Relaxed structures from a DFT study of Ru on Si's site in SiGe (F-43m)

They can include metastable forms and reference structures, such as a clean host or a free molecule. Learned potentials proposed many of the starting structures, and made any amorphous part.

A periodic cell (Ge128RuSi127, charge -1, net moment 1 μB), relaxed in DD-r2SCAN (7.7% exact exchange):
256
Lattice="-11.077 11.077 11.077 11.077 -11.077 11.077 11.077 11.077 -11.077" pbc="T T T"
Ge 11.076 11.073 -8.307
Si 6.926 9.687 -6.923
Si 12.46 9.684 -6.925
Si 9.691 12.461 -6.922
Ge 13.845 5.536 -5.535
Ge 5.537 8.309 -5.535
Ge 11.075 8.298 -5.542
Ge 8.305 11.076 -5.536
Ge 5.539 13.848 -5.537
Si 4.154 4.156 -4.152
Si 6.924 6.922 -4.155
Si 12.463 6.922 -4.151
Si 9.692 9.687 -4.157
Si 4.15 15.226 -4.151
Si 15.237 4.155 -4.149
Si 4.151 9.695 -4.148
Si 6.918 12.461 -4.149
Ge 2.769 2.771 -2.767
Ge 8.306 2.771 -2.77
Ge 13.847 2.769 -2.77
Ge 5.535 5.545 -2.766
Ge 11.074 5.538 -2.769
Ge 2.76 8.32 -2.761
Ge 8.304 8.309 -2.768
Ge 13.844 8.308 -2.767
Ge 5.527 11.084 -2.758
Ge 11.075 11.075 -2.772
Ge 2.766 13.847 -2.764
Ge 5.537 16.611 -2.768
Ge 2.771 19.375 -2.765
Si 4.154 1.384 -1.385
Si 15.232 1.385 -1.384
Si 1.386 4.159 -1.382
Si 6.921 4.156 -1.385
Si 12.461 4.153 -1.385
Si 4.151 6.935 -1.382
Si 9.69 6.924 -1.385
Si 1.385 9.719 -1.368
Si 6.917 9.695 -1.383
Si 4.132 12.46 -1.363
Si 9.69 12.46 -1.387
Si 6.92 15.226 -1.381
Si 4.144 17.979 -1.375
Si 1.385 20.762 -1.382
Ge 13.845 0.001 0
Ge 19.388 -0.004 0.004
Ge 0.006 2.773 0.007
Ge 5.536 2.771 0
Ge 11.075 2.769 -0.001
Ge 16.617 2.769 0.002
Ge 2.767 5.549 0.002
Ge 8.305 5.541 0.001
Ge 13.845 5.537 0
Ge 5.53 8.32 0.009
Ge 11.076 8.308 0.001
Ge 8.304 11.079 0.001
Ge 5.533 13.847 0.003
Ge 2.761 16.582 0.008
Ge 0.002 19.374 0.002
Ge 2.703 11.136 0.067
Si 9.693 -1.383 1.384
Si 15.229 -1.383 1.385
Si 1.384 1.383 1.385
Si 6.92 1.384 1.383
Si 12.461 1.386 1.385
Si 18.002 1.384 1.386
Si -1.383 4.159 1.387
Si 4.151 4.159 1.382
Si 9.69 4.154 1.384
Si 15.232 4.154 1.386
Si 1.384 6.939 1.385
Si 6.919 6.929 1.383
Si 12.461 6.923 1.385
Si -1.369 9.719 1.386
Si 4.137 9.719 1.384
Si 9.691 9.694 1.384
Si 6.919 12.461 1.388
Ru 1.384 12.582 1.385
Si 4.15 15.209 1.408
Si 1.384 17.982 1.385
Si -1.383 20.762 1.386
Ge 0.066 11.136 2.704
Ge 8.309 -2.769 2.768
Ge 13.845 -2.769 2.77
Ge 5.534 -0.004 2.765
Ge 11.077 0.001 2.77
Ge 16.617 -0.002 2.771
Ge -2.768 2.771 2.77
Ge 2.762 2.772 2.763
Ge 8.305 2.769 2.768
Ge 13.847 2.769 2.771
Ge 0.001 5.549 2.768
Ge 5.536 5.543 2.768
Ge 11.077 5.537 2.769
Ge -2.762 8.32 2.761
Ge 2.772 8.322 2.772
Ge 8.308 8.308 2.77
Ge 5.54 11.078 2.78
Ge -2.765 13.847 2.767
Ge 2.827 13.783 2.828
Ge 0.007 16.582 2.762
Ge -2.766 19.375 2.771
Ge 2.766 19.374 2.767
Si 4.14 1.382 4.141
Si 6.918 4.155 4.149
Si 1.383 9.719 4.138
Si -1.364 12.46 4.132
Si -1.376 17.979 4.145
Si 9.695 -4.153 4.154
Si 15.231 -4.153 4.155
Si 6.921 -1.387 4.151
Si 12.462 -1.383 4.155
Si 9.69 1.385 4.154
Si 15.232 1.383 4.156
Si -4.153 4.156 4.155
Si 1.382 4.159 4.151
Si 12.461 4.153 4.155
Si -1.383 6.935 4.152
Si 4.15 6.93 4.151
Si 9.692 6.924 4.151
Si -4.149 9.695 4.152
Si 6.926 9.694 4.155
Si 4.211 12.464 4.212
Si -4.152 15.226 4.15
Si 1.408 15.209 4.151
Si 4.155 17.994 4.155
Ge 8.312 -5.537 5.541
Ge 13.845 -5.536 5.541
Ge 5.537 -2.772 5.538
Ge 11.076 -2.769 5.538
Ge 2.765 -0.004 5.535
Ge 8.302 -0.001 5.534
Ge 13.845 0.002 5.542
Ge -0.001 2.771 5.537
Ge 5.517 2.77 5.518
Ge 11.075 2.769 5.54
Ge -2.767 5.545 5.536
Ge 2.767 5.543 5.537
Ge 8.305 5.54 5.534
Ge 13.848 5.538 5.539
Ge -5.536 8.309 5.537
Ge 0.008 8.32 5.531
Ge 5.538 8.31 5.539
Ge 11.078 8.308 5.537
Ge -2.759 11.084 5.528
Ge 2.779 11.078 5.541
Ge 8.312 11.076 5.544
Ge -5.538 13.848 5.54
Ge 0.002 13.847 5.534
Ge -2.769 16.611 5.538
Ge 5.581 13.847 5.582
Si 9.697 -6.922 6.928
Si 6.924 -4.153 6.925
Si 12.463 -4.148 6.927
Si 4.15 -1.387 6.921
Si 9.691 -1.383 6.92
Si 1.383 1.384 6.921
Si 6.892 1.384 6.893
Si 12.458 1.384 6.927
Si -1.386 4.156 6.922
Si 4.148 4.155 6.919
Si 9.685 4.155 6.919
Si -4.156 6.922 6.925
Si 1.382 6.929 6.92
Si 6.921 6.924 6.922
Si 12.459 6.922 6.92
Si -6.924 9.687 6.926
Si -1.383 9.695 6.918
Si 4.154 9.694 6.927
Si 9.695 9.69 6.925
Si -4.15 12.461 6.919
Si 1.387 12.461 6.919
Si -1.382 15.226 6.921
Si 6.953 12.461 6.954
Ge 8.328 -8.307 8.329
Ge 5.54 -5.537 8.313
Ge 11.078 -5.534 8.31
Ge 8.307 -2.767 8.308
Ge 5.533 -0.001 8.303
Ge 11.066 0.001 8.306
Ge -2.771 2.771 8.307
Ge 2.767 2.769 8.306
Ge 8.264 2.77 8.265
Ge 0 5.541 8.306
Ge 5.533 5.54 8.306
Ge 11.077 5.536 8.305
Ge -2.769 8.309 8.304
Ge 2.769 8.308 8.309
Ge 8.308 8.306 8.309
Ge -5.537 11.076 8.306
Ge 0 11.079 8.305
Ge 5.543 11.076 8.313
Si 9.634 1.387 9.635
Si 9.705 -9.695 9.706
Si 6.927 -6.921 9.698
Si 4.153 -4.153 9.696
Si 9.695 -4.147 9.696
Si 1.384 -1.383 9.693
Si 6.919 -1.383 9.692
Si 4.153 1.385 9.691
Si 12.437 4.132 9.695
Si 1.383 4.154 9.691
Si 6.918 4.155 9.685
Si -1.386 6.924 9.691
Si 4.15 6.924 9.693
Si 9.69 6.917 9.691
Si -4.158 9.687 9.692
Si 1.383 9.694 9.691
Si 6.924 9.69 9.696
Si -1.387 12.46 9.691
Ge 11.018 2.707 11.019
Ge 8.309 -5.534 11.079
Ge 5.537 -2.769 11.077
Ge 11.073 -2.755 11.074
Ge 2.769 0.001 11.078
Ge 8.305 0.001 11.067
Ge -0.002 2.769 11.076
Ge 5.539 2.769 11.076
Ge -2.77 5.538 11.075
Ge 2.768 5.537 11.078
Ge 8.304 5.536 11.077
Ge -5.543 8.298 11.075
Ge 0 8.308 11.076
Ge 5.536 8.308 11.079
Ge -8.308 11.073 11.077
Ge -2.772 11.075 11.076
Si 9.694 4.132 12.438
Si 6.926 -4.148 12.464
Si 4.154 -1.383 12.463
Si 1.384 1.386 12.462
Si 6.926 1.384 12.459
Si -1.386 4.153 12.462
Si 4.154 4.153 12.462
Si -4.152 6.922 12.463
Si 1.384 6.923 12.462
Si 6.92 6.922 12.46
Si -6.926 9.684 12.46
Ge 5.54 -5.536 13.846
Ge 2.769 -2.769 13.846
Ge -0.001 0.001 13.846
Ge 5.541 0.002 13.846
Ge -2.771 2.769 13.847
Ge 2.77 2.769 13.848
Ge -5.536 5.536 13.846
Ge 0 5.537 13.846
Ge 5.538 5.538 13.849
Si 4.155 -4.153 15.231
Si 1.384 -1.383 15.23
Si -1.385 1.385 15.233
Si 4.155 1.383 15.233
Si -4.15 4.155 15.238
Si 1.385 4.154 15.233
Ge 2.77 -0.002 16.618
Ge 0.001 2.769 16.618
Si 1.386 1.384 18.003
Ge 0.003 -0.004 19.389

A periodic cell (Ge128RuSi127), relaxed in r2SCAN:
256
Lattice="-11.0935 11.0935 11.0935 11.0935 -11.0935 11.0935 11.0935 11.0935 -11.0935" pbc="T T T"
Si 9.706 9.706 -9.706
Ge 8.318 8.321 -8.319
Ge 13.865 8.32 -8.321
Si 9.705 6.935 -6.932
Si 15.251 6.932 -6.934
Si 6.931 9.708 -6.932
Ge 8.319 5.547 -5.546
Ge 13.866 5.546 -5.547
Ge 5.545 8.32 -5.545
Ge 11.091 8.321 -5.546
Ge 8.319 11.093 -5.546
Ge 5.546 13.868 -5.547
Si 4.158 4.161 -4.159
Si 9.705 4.161 -4.158
Si 15.251 4.159 -4.161
Si 6.932 6.933 -4.159
Si 12.477 6.933 -4.16
Si 4.158 9.708 -4.159
Si 9.705 9.707 -4.159
Si 6.932 12.482 -4.159
Si 4.16 15.254 -4.161
Ge 2.772 2.773 -2.773
Ge 8.318 2.774 -2.772
Ge 13.865 2.773 -2.773
Ge 5.545 5.548 -2.773
Ge 11.091 5.547 -2.772
Ge 2.772 8.32 -2.773
Ge 8.318 8.32 -2.772
Ge 5.545 11.093 -2.773
Ge 2.774 13.869 -2.775
Si 4.159 1.387 -1.386
Si 9.706 1.387 -1.387
Si 15.252 1.387 -1.387
Si 1.385 4.16 -1.386
Si 6.931 4.161 -1.385
Si 12.479 4.16 -1.387
Si 18.025 4.159 -1.387
Si 4.158 6.934 -1.385
Si 9.705 6.934 -1.385
Si 15.252 6.932 -1.387
Si 6.931 9.708 -1.385
Si 4.157 12.487 -1.384
Si 1.392 15.251 -1.384
Ge 2.772 -0.001 0
Ge 8.319 0.001 0
Ge 13.866 0 0
Ge 19.413 0 0.001
Ge -0.002 2.774 0
Ge 5.545 2.773 0.001
Ge 11.092 2.774 0
Ge 16.639 2.773 0
Ge 2.771 5.547 0.001
Ge 8.318 5.547 0
Ge 13.865 5.546 0
Ge 5.545 8.32 0
Ge 11.092 8.32 0.001
Ge 2.757 11.109 0.016
Ge 8.318 11.094 0.001
Ge 0.014 13.851 0.016
Ge 5.548 13.869 -0.001
Ge 2.774 16.642 -0.001
Ge 0 19.413 0.001
Si 4.159 -1.387 1.387
Si 9.705 -1.387 1.386
Si 15.252 -1.387 1.388
Si 1.385 1.387 1.387
Si 6.932 1.387 1.387
Si 12.479 1.387 1.387
Si 18.026 1.387 1.387
Si -1.388 4.16 1.387
Si 4.159 4.16 1.387
Si 9.705 4.16 1.388
Si 15.253 4.16 1.386
Si 1.385 6.935 1.387
Si 6.932 6.934 1.39
Si 12.479 6.933 1.387
Si 4.157 9.709 1.394
Si 9.705 9.707 1.387
Ru 1.386 12.48 1.387
Si 6.931 12.48 1.387
Si -1.386 15.251 1.394
Si 4.157 15.251 1.381
Si 1.386 18.025 1.387
Ge 8.318 -2.774 2.774
Ge 13.865 -2.773 2.774
Ge -0.001 -0.001 2.774
Ge 5.545 0 2.773
Ge 11.092 0 2.775
Ge 16.639 0 2.774
Ge -2.774 2.773 2.773
Ge 2.772 2.774 2.774
Ge 8.319 2.773 2.774
Ge 13.866 2.774 2.775
Ge 0 5.547 2.773
Ge 5.546 5.546 2.775
Ge 11.093 5.546 2.774
Ge -2.774 8.321 2.774
Ge 2.774 8.318 2.776
Ge 8.32 8.319 2.775
Ge 0.014 11.109 2.758
Ge 5.547 11.092 2.776
Ge -2.776 13.869 2.776
Ge 2.756 13.851 2.758
Ge 8.318 13.866 2.773
Ge -0.003 16.642 2.776
Si 9.705 -4.161 4.16
Si 15.252 -4.159 4.161
Si 1.385 -1.387 4.161
Si 6.931 -1.387 4.16
Si 12.479 -1.387 4.161
Si -1.388 1.387 4.161
Si 4.159 1.386 4.161
Si 9.706 1.387 4.161
Si 15.252 1.387 4.161
Si -4.16 4.161 4.16
Si 1.386 4.16 4.161
Si 6.933 4.159 4.161
Si 12.479 4.16 4.161
Si -1.387 6.935 4.159
Si 4.16 6.932 4.161
Si 9.706 6.932 4.161
Si -4.16 9.708 4.159
Si 1.392 9.709 4.158
Si 6.934 9.706 4.161
Si -1.386 12.487 4.158
Si 4.157 12.474 4.158
Si -4.163 15.254 4.161
Si 1.379 15.251 4.158
Si 6.931 15.252 4.159
Ge 8.318 -5.547 5.547
Ge 13.866 -5.546 5.548
Ge 5.545 -2.774 5.547
Ge 11.091 -2.774 5.546
Ge 2.772 0 5.547
Ge 8.318 -0.001 5.546
Ge 13.865 0.001 5.548
Ge -0.001 2.773 5.547
Ge 5.546 2.773 5.548
Ge 11.093 2.773 5.548
Ge -2.774 5.548 5.547
Ge 2.773 5.546 5.548
Ge 8.319 5.546 5.548
Ge 13.867 5.547 5.546
Ge -5.547 8.321 5.547
Ge -0.001 8.321 5.547
Ge 5.545 8.32 5.547
Ge 11.092 8.32 5.548
Ge -2.774 11.093 5.547
Ge 2.774 11.092 5.549
Ge 8.32 11.093 5.548
Ge -5.549 13.868 5.548
Ge -0.003 13.869 5.549
Ge 5.545 13.867 5.547
Si 9.705 -6.934 6.933
Si 6.932 -4.16 6.934
Si 12.477 -4.16 6.934
Si 4.158 -1.387 6.933
Si 9.705 -1.387 6.932
Si 1.386 1.387 6.934
Si 6.932 1.384 6.934
Si 12.479 1.387 6.936
Si -1.387 4.161 6.933
Si 4.159 4.159 6.935
Si 9.707 4.159 6.935
Si -4.161 6.934 6.934
Si 1.388 6.934 6.934
Si 6.932 6.933 6.934
Si 12.481 6.933 6.934
Si -6.934 9.708 6.933
Si -1.387 9.708 6.933
Si 4.16 9.706 6.935
Si 9.706 9.706 6.935
Si -4.161 12.483 6.934
Si 1.386 12.48 6.932
Si 6.932 12.478 6.934
Ge 8.318 -8.32 8.32
Ge 5.545 -5.547 8.32
Ge 11.091 -5.547 8.32
Ge 2.772 -2.774 8.32
Ge 8.319 -2.773 8.321
Ge -0.001 0 8.321
Ge 5.545 -0.001 8.32
Ge 11.09 -0.002 8.319
Ge -2.774 2.774 8.32
Ge 2.772 2.773 8.321
Ge 8.319 2.774 8.321
Ge -5.548 5.547 8.321
Ge -0.001 5.547 8.32
Ge 5.546 5.546 8.321
Ge 11.092 5.546 8.321
Ge -8.32 8.321 8.32
Ge -2.774 8.321 8.32
Ge 2.773 8.32 8.321
Ge 8.319 8.319 8.321
Ge -5.547 11.093 8.32
Ge 0 11.094 8.32
Ge 5.546 11.093 8.321
Si 9.705 -9.708 9.707
Si 9.705 -4.161 9.707
Si 1.385 -1.387 9.707
Si 6.931 -1.387 9.707
Si 12.472 -1.385 9.709
Si -1.388 1.387 9.707
Si 4.159 1.387 9.707
Si 9.708 1.38 9.709
Si -4.16 4.161 9.707
Si 1.386 4.16 9.707
Si 6.933 4.159 9.708
Si -6.934 6.935 9.707
Si -1.387 6.934 9.707
Si 4.159 6.932 9.708
Si 9.707 6.932 9.708
Si -9.708 9.706 9.707
Si -4.16 9.708 9.707
Si 1.386 9.707 9.707
Si 6.933 9.706 9.708
Ge 8.318 -5.547 11.093
Ge 5.545 -2.774 11.093
Ge 11.09 -2.775 11.092
Ge 2.773 0 11.094
Ge 8.317 -0.002 11.092
Ge -0.002 2.774 11.094
Ge 5.546 2.772 11.095
Ge -2.774 5.547 11.093
Ge 2.772 5.546 11.094
Ge 8.319 5.546 11.094
Ge -5.547 8.321 11.093
Ge -0.001 8.32 11.094
Ge 5.546 8.32 11.094
Si 6.932 -4.16 12.478
Si 4.159 -1.387 12.481
Si 9.708 -1.385 12.474
Si 1.385 1.387 12.481
Si 6.934 1.387 12.481
Si -1.388 4.16 12.48
Si 4.159 4.16 12.481
Si -4.161 6.933 12.478
Si 1.386 6.933 12.481
Si 6.932 6.933 12.483
Ge 5.546 -5.546 13.867
Ge 2.772 -2.773 13.867
Ge -0.002 0 13.868
Ge 5.546 0.001 13.866
Ge 2.773 2.774 13.868
Ge -5.548 5.546 13.867
Ge -0.001 5.546 13.867
Ge 5.545 5.547 13.868
Si 4.159 -4.159 15.253
Si 1.386 -1.387 15.254
Si -1.388 1.387 15.254
Si 4.159 1.387 15.254
Si 1.385 4.16 15.254
Ge 2.772 0.001 16.64
Ge -0.001 2.773 16.64
Si 1.385 1.387 18.027
Ge -0.001 0 19.414

A periodic cell (Ge128RuSi127, charge -1, net moment 1 μB), relaxed in r2SCAN:
256
Lattice="-11.0935 11.0935 11.0935 11.0935 -11.0935 11.0935 11.0935 11.0935 -11.0935" pbc="T T T"
Ge 11.092 11.09 -8.319
Si 6.936 9.702 -6.933
Si 12.478 9.699 -6.935
Ge 13.866 5.544 -5.544
Ge 5.545 8.322 -5.543
Ge 11.091 8.31 -5.55
Ge 8.317 11.093 -5.545
Ge 5.547 13.869 -5.546
Si 4.16 4.162 -4.158
Si 15.26 4.161 -4.156
Si 6.934 6.932 -4.161
Si 12.481 6.932 -4.157
Si 4.158 9.709 -4.155
Si 9.706 9.702 -4.163
Si 6.929 12.479 -4.156
Si 4.156 15.249 -4.157
Ge 2.773 2.775 -2.771
Ge 8.318 2.775 -2.774
Ge 13.867 2.773 -2.774
Ge 11.091 5.546 -2.773
Ge 5.543 5.553 -2.77
Ge 2.764 8.331 -2.766
Ge 8.316 8.322 -2.772
Ge 5.536 11.1 -2.763
Ge 11.092 11.092 -2.775
Ge 2.77 13.867 -2.769
Ge 5.545 16.635 -2.772
Ge 2.775 19.404 -2.77
Si 4.16 1.386 -1.387
Si 15.254 1.388 -1.386
Si 1.388 4.165 -1.384
Si 6.931 4.162 -1.387
Si 12.479 4.159 -1.387
Si 4.157 6.944 -1.384
Si 9.705 6.934 -1.387
Si 1.387 9.733 -1.371
Si 6.928 9.709 -1.385
Si 4.139 12.479 -1.366
Si 9.705 12.479 -1.389
Si 6.93 15.249 -1.383
Si 4.15 18.007 -1.377
Si 1.387 20.793 -1.385
Ge 13.866 0.001 0
Ge 19.417 -0.003 0.004
Ge 0.006 2.777 0.007
Ge 5.544 2.775 0
Ge 11.092 2.773 -0.001
Ge 16.642 2.773 0.001
Ge 8.318 5.548 0.001
Ge 13.866 5.545 0
Ge 2.771 5.557 0.002
Ge 5.539 8.331 0.009
Ge 11.092 8.321 0.001
Ge 8.316 11.096 0.001
Ge 5.542 13.867 0.003
Ge 2.766 16.609 0.007
Ge 0.001 19.404 0.002
Ge 2.709 11.151 0.064
Si 9.707 -1.386 1.386
Si 15.252 -1.386 1.387
Si 1.386 1.385 1.387
Si 6.93 1.386 1.385
Si 12.48 1.387 1.387
Si 18.029 1.386 1.388
Si -1.385 4.165 1.389
Si 4.157 4.165 1.385
Si 9.705 4.16 1.386
Si 15.254 4.16 1.388
Si 1.386 6.949 1.387
Si 6.93 6.938 1.385
Si 12.48 6.933 1.387
Si -1.372 9.733 1.388
Si 4.145 9.733 1.386
Si 9.705 9.709 1.386
Si 6.929 12.48 1.39
Ru 1.386 12.592 1.387
Si 4.156 15.232 1.409
Si 1.386 18.009 1.387
Si -1.385 20.793 1.388
Ge 0.063 11.151 2.71
Ge 8.321 -2.774 2.772
Ge 13.866 -2.773 2.774
Ge 5.542 -0.003 2.77
Ge 11.093 0.001 2.774
Ge 16.642 -0.002 2.775
Ge -2.772 2.775 2.774
Ge 2.766 2.777 2.767
Ge 8.317 2.773 2.772
Ge 13.867 2.773 2.775
Ge 11.094 5.545 2.773
Ge 0.001 5.557 2.772
Ge 5.544 5.551 2.772
Ge -2.767 8.331 2.765
Ge 2.775 8.335 2.776
Ge 8.32 8.321 2.774
Ge 5.547 11.095 2.783
Ge 2.825 13.806 2.826
Ge -2.77 13.867 2.771
Ge 0.007 16.609 2.766
Ge -2.771 19.404 2.775
Ge 2.771 19.404 2.771
Si 4.146 1.385 4.147
Si 1.385 9.733 4.145
Si -1.367 12.479 4.14
Si 9.709 -4.159 4.16
Si 15.253 -4.16 4.162
Si 6.931 -1.388 4.157
Si 12.481 -1.385 4.162
Si -1.388 1.386 4.161
Si 9.705 1.388 4.16
Si 15.255 1.385 4.162
Si -4.159 4.162 4.161
Si 1.384 4.165 4.158
Si 6.928 4.162 4.156
Si 12.48 4.159 4.161
Si -1.385 6.944 4.158
Si 4.156 6.94 4.157
Si 9.706 6.934 4.157
Si -4.155 9.709 4.159
Si 6.936 9.709 4.161
Si 4.213 12.484 4.214
Si -4.158 15.249 4.157
Si 1.408 15.232 4.157
Si -1.378 18.007 4.151
Si 4.161 18.021 4.162
Ge 8.324 -5.545 5.549
Ge 13.865 -5.545 5.549
Ge 5.545 -2.775 5.546
Ge 11.093 -2.772 5.546
Ge 2.769 -0.003 5.543
Ge 8.315 -0.001 5.542
Ge 13.866 0.002 5.55
Ge -0.001 2.775 5.545
Ge 5.526 2.774 5.527
Ge 11.092 2.773 5.548
Ge 8.318 5.548 5.542
Ge 13.868 5.546 5.547
Ge -2.771 5.553 5.544
Ge 2.771 5.551 5.545
Ge -5.544 8.322 5.546
Ge 0.008 8.331 5.54
Ge 5.546 8.323 5.547
Ge 11.094 8.32 5.545
Ge -2.764 11.1 5.537
Ge 2.783 11.095 5.548
Ge -5.547 13.869 5.548
Ge 0.002 13.867 5.543
Ge -2.773 16.635 5.546
Ge 8.324 11.093 5.552
Ge 5.588 13.868 5.588
Si 9.711 -6.932 6.938
Si 6.935 -4.159 6.935
Si 12.481 -4.155 6.936
Si 4.156 -1.388 6.932
Si 9.706 -1.385 6.93
Si 1.385 1.386 6.931
Si 6.904 1.386 6.904
Si 12.477 1.386 6.938
Si -1.388 4.162 6.932
Si 4.155 4.162 6.929
Si 9.699 4.161 6.929
Si -4.162 6.932 6.935
Si 1.384 6.938 6.931
Si 6.931 6.934 6.932
Si 12.478 6.932 6.931
Si -6.934 9.702 6.936
Si -1.386 9.709 6.928
Si 4.16 9.709 6.937
Si 9.709 9.705 6.935
Si -4.157 12.479 6.93
Si 1.389 12.48 6.93
Si -1.384 15.249 6.931
Si 6.962 12.48 6.963
Ge 8.34 -8.32 8.341
Ge 5.548 -5.545 8.325
Ge 11.094 -5.542 8.323
Ge 2.771 -2.774 8.322
Ge 8.32 -2.771 8.321
Ge 5.542 -0.001 8.315
Ge 11.083 0.001 8.32
Ge -2.775 2.775 8.319
Ge 2.771 2.773 8.318
Ge 8.278 2.774 8.279
Ge 0 5.548 8.319
Ge 5.541 5.548 8.319
Ge 11.093 5.544 8.317
Ge -2.773 8.322 8.317
Ge 2.773 8.321 8.321
Ge 8.32 8.318 8.321
Ge -5.545 11.093 8.318
Ge 0 11.096 8.317
Ge 5.551 11.093 8.325
Si 9.719 -9.709 9.72
Si 6.937 -6.932 9.712
Si 4.16 -4.159 9.71
Si 9.71 -4.153 9.71
Si 1.386 -1.386 9.708
Si 6.93 -1.385 9.707
Si 4.159 1.388 9.706
Si 9.653 1.391 9.654
Si 12.457 4.139 9.71
Si 1.385 4.16 9.706
Si 6.929 4.161 9.7
Si -1.388 6.934 9.706
Si 4.156 6.934 9.707
Si 9.705 6.928 9.706
Si -4.164 9.702 9.707
Si 1.385 9.709 9.706
Si 6.934 9.705 9.71
Si -1.389 12.479 9.705
Ge 11.04 2.713 11.041
Ge 8.322 -5.542 11.095
Ge 5.545 -2.772 11.094
Ge 11.09 -2.759 11.091
Ge 2.773 0.001 11.094
Ge 8.319 0.001 11.084
Ge -0.002 2.773 11.092
Ge 5.547 2.773 11.093
Ge -2.774 5.546 11.092
Ge 2.773 5.545 11.094
Ge 8.317 5.544 11.094
Ge -5.551 8.31 11.092
Ge 0 8.321 11.093
Ge 5.544 8.32 11.095
Ge -8.32 11.09 11.093
Ge -2.776 11.092 11.093
Si 6.935 -4.155 12.482
Si 4.161 -1.385 12.482
Si 1.386 1.387 12.48
Si 6.937 1.386 12.478
Si 9.709 4.139 12.458
Si -1.388 4.159 12.48
Si 4.16 4.159 12.481
Si -4.158 6.932 12.482
Si 1.386 6.933 12.48
Si 6.93 6.932 12.479
Si -6.936 9.699 12.479
Ge 5.548 -5.545 13.866
Ge 2.774 -2.773 13.867
Ge -0.001 0.001 13.867
Ge 5.549 0.002 13.867
Ge -2.775 2.773 13.868
Ge 2.774 2.773 13.868
Ge -5.545 5.544 13.867
Ge 0 5.545 13.866
Ge 5.546 5.546 13.869
Si 4.161 -4.16 15.254
Si 1.387 -1.386 15.253
Si -1.387 1.388 15.255
Si 4.161 1.385 15.256
Si -4.156 4.161 15.261
Si 1.387 4.16 15.255
Ge 2.774 -0.002 16.643
Ge 0.001 2.773 16.642
Si 1.387 1.386 18.03
Ge 0.003 -0.003 19.418
